Relaxed structures from a DFT study of atomic Ir adsorbed on Ir(111) precovered with 16.5 Si per nm²

They can include metastable forms and reference structures, such as a clean host or a free molecule. Learned potentials proposed many of the starting structures, and made any amorphous part.

A slab (Ir97Si17), relaxed in rev-vdW-DF2 with the first 64 atoms held:
114
Lattice="10.9144 0 0 -5.4572 9.4522 0 0 0 27.5" pbc="T T F"
Ir 1.364 0.788 6
Ir 4.093 0.788 6
Ir 6.822 0.788 6
Ir 9.55 0.788 6
Ir 0 3.151 6
Ir 2.729 3.151 6
Ir 5.457 3.151 6
Ir 8.186 3.151 6
Ir -1.364 5.514 6
Ir 1.364 5.514 6
Ir 4.093 5.514 6
Ir 6.822 5.514 6
Ir -2.729 7.877 6
Ir 0 7.877 6
Ir 2.729 7.877 6
Ir 5.457 7.877 6
Ir 0 0 8.228
Ir 2.729 0 8.228
Ir 5.457 0 8.228
Ir 8.186 0 8.228
Ir -1.364 2.363 8.228
Ir 1.364 2.363 8.228
Ir 4.093 2.363 8.228
Ir 6.822 2.363 8.228
Ir -2.729 4.726 8.228
Ir 0 4.726 8.228
Ir 2.729 4.726 8.228
Ir 5.457 4.726 8.228
Ir -4.093 7.089 8.228
Ir -1.364 7.089 8.228
Ir 1.364 7.089 8.228
Ir 4.093 7.089 8.228
Ir 0 1.575 10.456
Ir 2.729 1.575 10.456
Ir 5.457 1.575 10.456
Ir 8.186 1.575 10.456
Ir -1.364 3.938 10.456
Ir 1.364 3.938 10.456
Ir 4.093 3.938 10.456
Ir 6.822 3.938 10.456
Ir -2.729 6.301 10.456
Ir 0 6.301 10.456
Ir 2.729 6.301 10.456
Ir 5.457 6.301 10.456
Ir -4.093 8.665 10.456
Ir -1.364 8.665 10.456
Ir 1.364 8.665 10.456
Ir 4.093 8.665 10.456
Ir 1.364 0.788 12.684
Ir 4.093 0.788 12.684
Ir 6.822 0.788 12.684
Ir 9.55 0.788 12.684
Ir 0 3.151 12.684
Ir 2.729 3.151 12.684
Ir 5.457 3.151 12.684
Ir 8.186 3.151 12.684
Ir -1.364 5.514 12.684
Ir 1.364 5.514 12.684
Ir 4.093 5.514 12.684
Ir 6.822 5.514 12.684
Ir -2.729 7.877 12.684
Ir 0 7.877 12.684
Ir 2.729 7.877 12.684
Ir 5.457 7.877 12.684
Ir 0.009 0.005 14.918
Ir 5.464 0.002 14.913
Ir 8.181 0.005 14.908
Ir 6.812 2.348 14.896
Ir -1.362 2.372 14.911
Ir 1.358 2.357 14.885
Ir 4.096 2.355 14.914
Ir -2.724 4.718 14.895
Ir -0.017 4.713 14.897
Ir 2.731 4.729 14.921
Ir 5.453 4.712 14.897
Ir -4.079 7.092 14.905
Ir -1.364 7.083 14.877
Ir 1.375 7.093 14.917
Ir 4.09 7.088 14.893
Ir -2.736 9.44 14.892
Ir 2.76 1.583 17.104
Ir 8.22 1.575 17.143
Ir 1.391 3.937 17.126
Ir 6.846 3.944 17.088
Ir -2.701 6.314 17.149
Ir 0.032 6.3 17.124
Ir 5.464 6.309 17.105
Ir 4.112 8.649 17.143
Ir -1.309 8.671 17.105
Ir 0.017 1.575 17.205
Ir 2.737 6.316 17.212
Ir -1.32 3.935 17.279
Ir 4.108 3.958 17.252
Ir 1.415 8.661 17.263
Ir 5.469 1.591 17.442
Ir -4.036 8.665 17.418
Si 7.919 4.932 19.048
Si 7.013 2.419 19.131
Si 2.11 2.831 19.145
Si 0.817 5.177 19.118
Si 4.667 5.375 19.138
Si -0.476 7.501 19.146
Si 5.389 7.827 19.108
Si 3.58 0.485 19.155
Si 9.495 1.558 19.249
Si -2.852 7.515 19.295
Si 2.943 8.784 19.281
Si 6.106 0.133 19.448
Si 0.929 0.743 19.361
Si 4.493 2.848 19.428
Si -1.047 3.876 19.806
Si 2.694 6.44 19.752
Ir 6.197 4.247 20.459
Si 6.49 6.6 20.96

A slab (Ir97Si17), relaxed in rev-vdW-DF2 with the first 64 atoms held:
114
Lattice="10.9144 0 0 -5.4572 9.4522 0 0 0 27.5" pbc="T T F"
Ir 1.364 0.788 6
Ir 4.093 0.788 6
Ir 6.822 0.788 6
Ir 9.55 0.788 6
Ir 0 3.151 6
Ir 2.729 3.151 6
Ir 5.457 3.151 6
Ir 8.186 3.151 6
Ir -1.364 5.514 6
Ir 1.364 5.514 6
Ir 4.093 5.514 6
Ir 6.822 5.514 6
Ir -2.729 7.877 6
Ir 0 7.877 6
Ir 2.729 7.877 6
Ir 5.457 7.877 6
Ir 0 0 8.228
Ir 2.729 0 8.228
Ir 5.457 0 8.228
Ir 8.186 0 8.228
Ir -1.364 2.363 8.228
Ir 1.364 2.363 8.228
Ir 4.093 2.363 8.228
Ir 6.822 2.363 8.228
Ir -2.729 4.726 8.228
Ir 0 4.726 8.228
Ir 2.729 4.726 8.228
Ir 5.457 4.726 8.228
Ir -4.093 7.089 8.228
Ir -1.364 7.089 8.228
Ir 1.364 7.089 8.228
Ir 4.093 7.089 8.228
Ir 0 1.575 10.456
Ir 2.729 1.575 10.456
Ir 5.457 1.575 10.456
Ir 8.186 1.575 10.456
Ir -1.364 3.938 10.456
Ir 1.364 3.938 10.456
Ir 4.093 3.938 10.456
Ir 6.822 3.938 10.456
Ir -2.729 6.301 10.456
Ir 0 6.301 10.456
Ir 2.729 6.301 10.456
Ir 5.457 6.301 10.456
Ir -4.093 8.665 10.456
Ir -1.364 8.665 10.456
Ir 1.364 8.665 10.456
Ir 4.093 8.665 10.456
Ir 1.364 0.788 12.684
Ir 4.093 0.788 12.684
Ir 6.822 0.788 12.684
Ir 9.55 0.788 12.684
Ir 0 3.151 12.684
Ir 2.729 3.151 12.684
Ir 5.457 3.151 12.684
Ir 8.186 3.151 12.684
Ir -1.364 5.514 12.684
Ir 1.364 5.514 12.684
Ir 4.093 5.514 12.684
Ir 6.822 5.514 12.684
Ir -2.729 7.877 12.684
Ir 0 7.877 12.684
Ir 2.729 7.877 12.684
Ir 5.457 7.877 12.684
Ir -1.371 2.379 14.907
Ir 1.362 2.371 14.877
Ir 4.083 2.383 14.894
Ir 6.831 2.371 14.856
Ir -0.02 4.715 14.897
Ir 2.734 4.725 14.924
Ir 5.436 4.722 14.926
Ir 8.192 4.711 14.911
Ir -4.09 7.088 14.92
Ir -1.367 7.085 14.87
Ir 1.374 7.091 14.933
Ir 4.087 7.072 14.894
Ir -5.454 9.449 14.895
Ir 0.013 9.441 14.887
Ir 2.716 9.444 14.912
Ir -2.737 9.451 14.903
Ir 5.465 1.589 17.026
Ir 0.044 1.57 17.096
Ir 1.39 3.951 17.133
Ir -2.715 6.311 17.138
Ir 0.024 6.308 17.114
Ir 4.125 8.626 17.105
Ir -1.314 8.691 17.115
Ir 2.762 1.596 17.215
Ir 8.197 1.58 17.2
Ir 6.805 3.975 17.154
Ir 2.73 6.313 17.239
Ir 5.435 6.297 17.207
Ir -1.333 3.965 17.336
Ir -4.052 8.661 17.364
Ir 1.401 8.653 17.366
Ir 4.126 3.928 17.572
Si 4.239 0.788 18.942
Si 6.694 2.393 18.921
Si 9.695 2.082 19.069
Si 7.575 5.049 19.125
Si 0.586 5.066 19.115
Si -0.544 7.524 19.085
Si 3.096 9.436 19.082
Si 1.109 0.891 19.206
Si 2.256 3.022 19.178
Si -2.933 7.553 19.229
Si 5.364 8.089 19.177
Si 4.459 5.598 19.341
Si 2.333 6.567 19.692
Si -1.361 4.155 20.069
Si 4.329 3.402 20.217
Si 1.188 8.704 20.238
Ir 5.582 1.442 20.622
Si 6.337 6.473 20.797

A slab (Ir97Si17), relaxed in rev-vdW-DF2 with the first 64 atoms held:
114
Lattice="10.9144 0 0 -5.4572 9.4522 0 0 0 27.5" pbc="T T F"
Ir 1.364 0.788 6
Ir 4.093 0.788 6
Ir 6.822 0.788 6
Ir 9.55 0.788 6
Ir 0 3.151 6
Ir 2.729 3.151 6
Ir 5.457 3.151 6
Ir 8.186 3.151 6
Ir -1.364 5.514 6
Ir 1.364 5.514 6
Ir 4.093 5.514 6
Ir 6.822 5.514 6
Ir -2.729 7.877 6
Ir 0 7.877 6
Ir 2.729 7.877 6
Ir 5.457 7.877 6
Ir 0 0 8.228
Ir 2.729 0 8.228
Ir 5.457 0 8.228
Ir 8.186 0 8.228
Ir -1.364 2.363 8.228
Ir 1.364 2.363 8.228
Ir 4.093 2.363 8.228
Ir 6.822 2.363 8.228
Ir -2.729 4.726 8.228
Ir 0 4.726 8.228
Ir 2.729 4.726 8.228
Ir 5.457 4.726 8.228
Ir -4.093 7.089 8.228
Ir -1.364 7.089 8.228
Ir 1.364 7.089 8.228
Ir 4.093 7.089 8.228
Ir 0 1.575 10.456
Ir 2.729 1.575 10.456
Ir 5.457 1.575 10.456
Ir 8.186 1.575 10.456
Ir -1.364 3.938 10.456
Ir 1.364 3.938 10.456
Ir 4.093 3.938 10.456
Ir 6.822 3.938 10.456
Ir -2.729 6.301 10.456
Ir 0 6.301 10.456
Ir 2.729 6.301 10.456
Ir 5.457 6.301 10.456
Ir -4.093 8.665 10.456
Ir -1.364 8.665 10.456
Ir 1.364 8.665 10.456
Ir 4.093 8.665 10.456
Ir 1.364 0.788 12.684
Ir 4.093 0.788 12.684
Ir 6.822 0.788 12.684
Ir 9.55 0.788 12.684
Ir 0 3.151 12.684
Ir 2.729 3.151 12.684
Ir 5.457 3.151 12.684
Ir 8.186 3.151 12.684
Ir -1.364 5.514 12.684
Ir 1.364 5.514 12.684
Ir 4.093 5.514 12.684
Ir 6.822 5.514 12.684
Ir -2.729 7.877 12.684
Ir 0 7.877 12.684
Ir 2.729 7.877 12.684
Ir 5.457 7.877 12.684
Ir 0.019 0.001 14.904
Ir 2.752 0.012 14.904
Ir 5.472 0.002 14.93
Ir 8.172 0.001 14.888
Ir -1.371 2.38 14.906
Ir 1.363 2.362 14.878
Ir 4.098 2.362 14.935
Ir 6.806 2.358 14.895
Ir -2.719 4.71 14.901
Ir -0.016 4.718 14.88
Ir 2.743 4.727 14.897
Ir 5.45 4.713 14.902
Ir -4.082 7.086 14.916
Ir -1.347 7.096 14.885
Ir 1.376 7.096 14.904
Ir 4.09 7.083 14.889
Ir 1.389 3.931 17.049
Ir 8.186 1.563 17.108
Ir 6.815 3.964 17.142
Ir -2.707 6.299 17.122
Ir 0.017 6.31 17.087
Ir 2.727 6.305 17.145
Ir 4.096 8.662 17.101
Ir -0.002 1.556 17.162
Ir 2.715 1.575 17.247
Ir 5.453 6.291 17.198
Ir -4.073 8.649 17.155
Ir -1.35 8.672 17.187
Ir 5.464 1.597 17.293
Ir 4.085 3.96 17.319
Ir -1.35 3.911 17.393
Ir 1.402 8.64 17.407
Si 0.344 4.814 18.991
Si 5.341 7.861 18.987
Si 9.477 1.65 19.142
Si 6.972 2.473 19.085
Si 7.766 4.974 19.102
Si 2.273 3.255 19.2
Si -2.074 7.356 19.151
Si 3.592 0.501 19.272
Si 1.07 1.236 19.277
Si 0.311 7.262 19.345
Si 3.038 8.885 19.328
Si 5.993 0.252 19.425
Si 4.724 5.355 19.356
Si 4.591 2.925 19.529
Si 2.616 6.461 19.606
Si -1.415 3.777 20.192
Ir -3.738 8.609 20.152
Si 6.573 6.324 20.759

A slab (Ir96Si17), relaxed in rev-vdW-DF2 with the first 64 atoms held:
113
Lattice="10.9144 0 0 -5.4572 9.4522 0 0 0 27.5" pbc="T T F"
Ir 1.364 0.788 6
Ir 4.093 0.788 6
Ir 6.822 0.788 6
Ir 9.55 0.788 6
Ir 0 3.151 6
Ir 2.729 3.151 6
Ir 5.457 3.151 6
Ir 8.186 3.151 6
Ir -1.364 5.514 6
Ir 1.364 5.514 6
Ir 4.093 5.514 6
Ir 6.822 5.514 6
Ir -2.729 7.877 6
Ir 0 7.877 6
Ir 2.729 7.877 6
Ir 5.457 7.877 6
Ir 0 0 8.228
Ir 2.729 0 8.228
Ir 5.457 0 8.228
Ir 8.186 0 8.228
Ir -1.364 2.363 8.228
Ir 1.364 2.363 8.228
Ir 4.093 2.363 8.228
Ir 6.822 2.363 8.228
Ir -2.729 4.726 8.228
Ir 0 4.726 8.228
Ir 2.729 4.726 8.228
Ir 5.457 4.726 8.228
Ir -4.093 7.089 8.228
Ir -1.364 7.089 8.228
Ir 1.364 7.089 8.228
Ir 4.093 7.089 8.228
Ir 0 1.575 10.456
Ir 2.729 1.575 10.456
Ir 5.457 1.575 10.456
Ir 8.186 1.575 10.456
Ir -1.364 3.938 10.456
Ir 1.364 3.938 10.456
Ir 4.093 3.938 10.456
Ir 6.822 3.938 10.456
Ir -2.729 6.301 10.456
Ir 0 6.301 10.456
Ir 2.729 6.301 10.456
Ir 5.457 6.301 10.456
Ir -4.093 8.665 10.456
Ir -1.364 8.665 10.456
Ir 1.364 8.665 10.456
Ir 4.093 8.665 10.456
Ir 1.364 0.788 12.684
Ir 4.093 0.788 12.684
Ir 6.822 0.788 12.684
Ir 9.55 0.788 12.684
Ir 0 3.151 12.684
Ir 2.729 3.151 12.684
Ir 5.457 3.151 12.684
Ir 8.186 3.151 12.684
Ir -1.364 5.514 12.684
Ir 1.364 5.514 12.684
Ir 4.093 5.514 12.684
Ir 6.822 5.514 12.684
Ir -2.729 7.877 12.684
Ir 0 7.877 12.684
Ir 2.729 7.877 12.684
Ir 5.457 7.877 12.684
Ir 0.008 0.005 14.913
Ir 5.467 0.004 14.914
Ir 8.182 0.004 14.906
Ir -1.367 2.371 14.91
Ir 1.356 2.36 14.883
Ir 4.099 2.361 14.918
Ir 6.812 2.355 14.906
Ir -2.722 4.72 14.905
Ir -0.016 4.714 14.893
Ir 2.735 4.726 14.918
Ir 5.462 4.716 14.904
Ir -4.08 7.087 14.918
Ir -1.362 7.085 14.876
Ir 1.378 7.093 14.922
Ir 4.097 7.088 14.898
Ir -2.734 9.443 14.883
Ir 2.75 1.589 17.101
Ir 8.201 1.581 17.139
Ir 1.385 3.944 17.137
Ir 6.828 3.965 17.14
Ir 0.03 6.299 17.123
Ir -1.318 8.674 17.086
Ir 4.096 8.656 17.133
Ir 0.006 1.574 17.181
Ir -1.327 3.935 17.243
Ir 4.103 3.965 17.206
Ir -2.688 6.304 17.159
Ir 2.746 6.311 17.183
Ir 5.449 6.306 17.162
Ir 1.409 8.659 17.285
Ir 5.459 1.59 17.441
Ir -4.044 8.675 17.358
Si 3.645 0.52 19.128
Si 6.987 2.489 19.149
Si 2.136 2.834 19.145
Si 7.751 4.967 19.131
Si 0.776 5.168 19.139
Si -0.489 7.513 19.128
Si 5.428 7.86 19.113
Si 9.476 1.588 19.219
Si -2.879 7.538 19.248
Si 0.932 0.753 19.321
Si 4.813 5.328 19.276
Si 2.97 8.761 19.299
Si 4.524 2.942 19.438
Si 6.136 0.144 19.459
Si -1.152 3.914 19.745
Si 2.734 6.383 19.673
Si 6.498 6.346 20.833
